Crystal record: In3IrO (R-3c)

This crystal was modelled from Sc3IrO (C2/c; itself a constructed crystal) by replacing Sc by In.

How was it computed?
Structure relaxed by r2SCAN in the program VASP. Relaxed separately: PBEsol (VASP) and the machine-learned potential SevenNet-0.

Computing times, on virtual CPUs of a shared Intel Xeon server
Method | k-points | One run
r2SCAN (VASP) | 6×6×6 | 6.9 min on 2 CPUs
PBEsol (VASP) | 6×6×6 | 4.1 min on 1 CPU
OFR2 (VASP) | 6×6×6 | 3.5 min on 2 CPUs
SevenNet-0 | n/a | under 1 s on 1 CPU
One run is the wall time to compute the 10-atom cell from scratch, at fixed geometry with those k-points, plus any analysis of its bands, orbitals and charges, which differs between methods.

The cell's proportions changed by 28% as it relaxed. A machine-learned potential finds that this structure, once disturbed, distorts and gains at least 222 meV per atom. The density of states is a broadened average over interpolated bands, and can be 20% or more from the value at the Fermi level itself.

What does the calculation predict?
Method | Formation energy (eV/atom) | Volume per atom (Å³) | Density of states at E_F (states/eV per atom)
r2SCAN | −0.395 | 17.72 | 0.26
PBEsol | −0.304 | 17.40 | 0.25
SevenNet-0 | −0.265 | 18.02 | n/a

It has no band gap in r2SCAN.

What is known of its stability?
At 0 K, SevenNet-0 finds it unstable, with imaginary vibration at the zone centre (down to 81i cm⁻¹).

Where are the atoms?
The crystal is trigonal (R-3c). Its primitive cell in POSCAR format:
In3IrO
1.0
4.7776 -3.4238 0.3622
4.7776 3.4238 0.3622
-2.7464 0 5.2092
O In Ir
2 6 2
Direct
0 0.5 0
0.5 0 0.5
0.3625 0.6375 0.25
0.6375 0.3625 0.75
0.1375 0.25 0.6375
0.8625 0.75 0.3625
0.75 0.8625 0.8625
0.25 0.1375 0.1375
0.75 0.25 0.25
0.25 0.75 0.75